Relaxed structures: Pbam Pb3O4(100) on R-3m SrCN2(01-12)

2 cells of Pb3O4(100) on 3 of SrCN2(01-12), with [001] along [20-2-1]; the film is strained by −1.0% and −2.5% in the plane and +1.1% along its normal. The learned potential PET-MAD placed the film on the substrate, for up to three pairs of terminations. DFT then relaxed up to 6 Å on each side of the interface, with the rest of the substrate held and the rest of the film rigid, and the same atoms of each slab alone.

The interface (18 C, 36 N, 56 O, 42 Pb and 18 Sr atoms), relaxed in r2SCAN+rVV10:
170
Lattice="3.9522 5.533 0 -7.9044 5.533 0 0 0 56" pbc="T T F"
N 0.002 2.302 7.462
N -3.95 7.835 7.462
N 0.002 7.835 7.462
C 0.003 1.136 7.815
C -3.95 6.669 7.815
C 0.003 6.669 7.815
Sr -1.973 3.843 7.859
Sr 1.979 3.843 7.859
Sr -1.973 9.376 7.859
N -3.949 5.491 8.198
N 0.003 5.491 8.198
N -3.949 11.024 8.198
N -1.977 3.756 10.423
N 1.975 3.756 10.423
N -1.977 9.289 10.423
C -1.977 2.625 10.898
Sr -3.952 5.396 10.859
Sr 0.001 5.396 10.859
C -5.929 8.158 10.898
C -1.977 8.158 10.898
Sr -3.952 10.929 10.859
N -1.977 1.496 11.378
N -5.929 7.029 11.378
N -1.977 7.029 11.378
N -3.952 5.188 13.492
N 0 5.188 13.492
N -3.952 10.721 13.492
C -3.952 4.065 14
C 0 4.065 14
Sr -5.928 6.832 14
Sr -1.976 6.832 14
Sr 1.976 6.832 14
C -3.952 9.598 14
N -3.952 2.942 14.508
N 0 2.942 14.508
N -3.952 8.475 14.508
N -5.928 6.599 16.61
N -1.976 6.599 16.61
N 1.976 6.599 16.61
Sr 0 2.71 17.118
C -5.928 5.476 17.118
C -1.976 5.476 17.118
C 1.976 5.476 17.118
Sr -3.952 8.243 17.118
Sr 0 8.243 17.118
N -5.928 4.354 17.626
N -1.976 4.354 17.626
N 1.976 4.354 17.626
N 0.081 2.483 19.732
N -0.004 7.993 19.722
N -3.987 8.057 19.746
C 0.114 1.363 20.24
Sr -1.947 4.058 20.222
Sr 1.976 4.271 20.206
C -3.975 6.907 20.173
C -0.049 6.878 20.245
Sr -1.963 9.612 20.258
N -3.954 5.755 20.609
N 0.139 0.24 20.744
N -0.094 5.768 20.766
N 1.961 3.966 22.754
N -2.008 4.099 22.823
C -1.969 2.865 22.931
N -1.931 1.652 22.984
Sr -3.874 5.671 23.116
N -1.908 9.496 23.077
C -5.857 8.386 23.229
Sr -0.031 0.104 23.383
Sr 0.015 5.628 23.458
C -1.965 8.365 23.568
N -5.766 7.251 23.723
N -2.016 7.237 24.064
O -0.816 4.203 25.717
O 0.258 1.008 25.757
O 2.457 4.051 25.815
O 0.983 6.818 25.756
Pb -5.573 7.394 26.097
Pb -1.174 2.233 26.674
Pb -0.673 8.102 26.721
Pb -2.614 5.356 26.834
Pb 0.858 4.96 26.922
Pb -3.651 10.183 27.187
O 0.589 3.009 27.834
O -2.677 3.301 27.788
O -0.762 6.112 27.882
O 2.529 5.913 28.019
O -3.375 5.839 29.107
O -1.396 8.616 29.129
O -6.658 5.998 29.232
O -4.605 8.868 29.212
Pb 1.31 2.58 30.055
Pb -1.588 4.575 30.238
Pb -5.075 4.97 30.244
Pb 0.368 7.357 30.158
Pb -3.108 7.723 30.241
Pb 3.288 5.354 30.472
O -3.526 3.877 31.266
O -1.55 6.644 31.266
O -4.8 6.841 31.36
O -2.824 9.607 31.36
O -0.846 4.069 32.552
O 1.131 6.836 32.552
O 0.424 1.107 32.651
O 2.401 3.874 32.651
Pb -2.63 5.339 33.632
Pb -0.654 8.105 33.632
Pb -1.119 2.191 33.675
Pb 0.857 4.957 33.675
Pb -5.541 7.342 33.725
Pb -3.565 10.108 33.725
O -2.663 3.27 34.705
O -0.687 6.037 34.705
O 0.585 3.078 34.802
O 2.561 5.844 34.802
O -3.367 5.846 35.994
O -1.391 8.612 35.994
O -6.614 6.041 36.087
O -4.638 8.808 36.087
Pb -1.587 4.577 37.069
Pb -5.071 4.958 37.119
Pb 0.389 7.344 37.069
Pb -3.095 7.724 37.119
Pb 1.325 2.576 37.159
Pb 3.302 5.342 37.159
O -3.526 3.877 38.146
O -1.55 6.644 38.146
O -4.8 6.841 38.24
O -2.824 9.607 38.24
O -0.846 4.069 39.432
O 1.131 6.836 39.432
O 0.424 1.107 39.53
O 2.401 3.874 39.53
Pb -2.63 5.339 40.512
Pb -0.654 8.105 40.512
Pb -1.119 2.191 40.555
Pb 0.857 4.957 40.555
Pb -5.541 7.342 40.605
Pb -3.565 10.108 40.605
O -2.663 3.27 41.584
O -0.687 6.037 41.584
O 0.585 3.078 41.681
O 2.561 5.844 41.681
O -3.367 5.846 42.874
O -1.391 8.612 42.874
O -6.614 6.041 42.967
O -4.638 8.808 42.967
Pb 1.318 2.583 44.02
Pb -1.57 4.559 43.973
Pb -5.065 4.959 43.984
Pb 3.295 5.35 44.02
Pb 0.406 7.326 43.973
Pb -3.089 7.725 43.984
O -3.529 3.871 45.015
O -1.553 6.637 45.015
O -4.8 6.845 45.116
O -2.824 9.612 45.116
O -0.844 4.103 46.329
O 1.132 6.87 46.329
O 0.455 1.093 46.383
O 2.431 3.859 46.383
Pb -2.52 5.323 47.35
Pb -5.548 7.351 47.389
Pb -0.544 8.089 47.35
Pb -3.572 10.118 47.389
Pb -1.093 2.2 47.541
Pb 0.883 4.967 47.541
O -2.678 3.336 48.389
O -0.702 6.102 48.389
O 0.675 3.028 48.478
O 2.651 5.795 48.478

The strained slab of Pbam Pb3O4(100) alone (56 O and 42 Pb atoms), relaxed in r2SCAN+rVV10:
98
Lattice="3.9522 5.533 0 -7.9044 5.533 0 0 0 35.84" pbc="T T F"
O -0.884 4.109 6.566
O 1.093 6.875 6.566
O 0.465 1.054 6.654
O 2.441 3.821 6.654
Pb -1.103 2.179 7.521
Pb 0.873 4.945 7.521
Pb -2.562 5.313 7.619
Pb -0.586 8.08 7.619
Pb -5.612 7.363 7.696
Pb -3.635 10.129 7.697
O -2.655 3.289 8.65
O 0.629 3.038 8.729
O 2.605 5.805 8.728
O -0.679 6.055 8.65
O -3.321 5.827 9.925
O -1.344 8.593 9.925
O -6.571 6.037 10.028
O -4.595 8.803 10.028
Pb -1.546 4.566 11.002
Pb -5.031 4.949 11.046
Pb 0.43 7.333 11.002
Pb -3.055 7.716 11.045
Pb 1.362 2.574 11.087
Pb 3.338 5.341 11.087
O -3.483 3.868 12.068
O -1.507 6.634 12.068
O -4.757 6.831 12.162
O -2.781 9.598 12.162
O -0.802 4.06 13.354
O 1.174 6.826 13.354
O 0.468 1.098 13.452
O 2.444 3.864 13.452
Pb -2.586 5.329 14.434
Pb -0.61 8.096 14.434
Pb -1.076 2.182 14.477
Pb 0.9 4.948 14.477
Pb -5.498 7.332 14.527
Pb -3.522 10.099 14.527
O -2.62 3.261 15.506
O -0.644 6.027 15.506
O 0.628 3.068 15.603
O 2.604 5.835 15.603
O -3.324 5.836 16.796
O -1.347 8.602 16.796
O -6.57 6.032 16.889
O -4.594 8.798 16.889
Pb -1.544 4.568 17.87
Pb -5.028 4.948 17.921
Pb 0.432 7.334 17.87
Pb -3.051 7.715 17.921
Pb 1.369 2.566 17.961
Pb 3.345 5.332 17.961
O -3.483 3.868 18.948
O -1.507 6.634 18.948
O -4.757 6.831 19.042
O -2.781 9.598 19.042
O -0.802 4.06 20.234
O 1.174 6.826 20.234
O 0.468 1.098 20.332
O 2.444 3.864 20.332
Pb -2.586 5.329 21.314
Pb -0.61 8.096 21.314
Pb -1.076 2.182 21.357
Pb 0.9 4.948 21.357
Pb -5.498 7.332 21.407
Pb -3.522 10.099 21.407
O -2.62 3.261 22.386
O -0.644 6.027 22.386
O 0.628 3.068 22.483
O 2.604 5.835 22.483
O -3.324 5.836 23.675
O -1.347 8.602 23.675
O -6.57 6.032 23.769
O -4.594 8.798 23.769
Pb 1.362 2.574 24.821
Pb -1.526 4.55 24.774
Pb -5.022 4.949 24.786
Pb 3.338 5.34 24.821
Pb 0.45 7.316 24.774
Pb -3.046 7.716 24.786
O -3.486 3.861 25.816
O -1.509 6.628 25.816
O -4.756 6.836 25.918
O -2.78 9.602 25.918
O -0.801 4.093 27.13
O 1.176 6.86 27.13
O 0.498 1.083 27.184
O 2.474 3.85 27.184
Pb -2.477 5.313 28.152
Pb -5.505 7.342 28.191
Pb -0.501 8.08 28.152
Pb -3.529 10.108 28.191
Pb -1.05 2.191 28.343
Pb 0.926 4.957 28.343
O -2.635 3.326 29.191
O -0.659 6.093 29.191
O 0.718 3.019 29.28
O 2.694 5.785 29.28
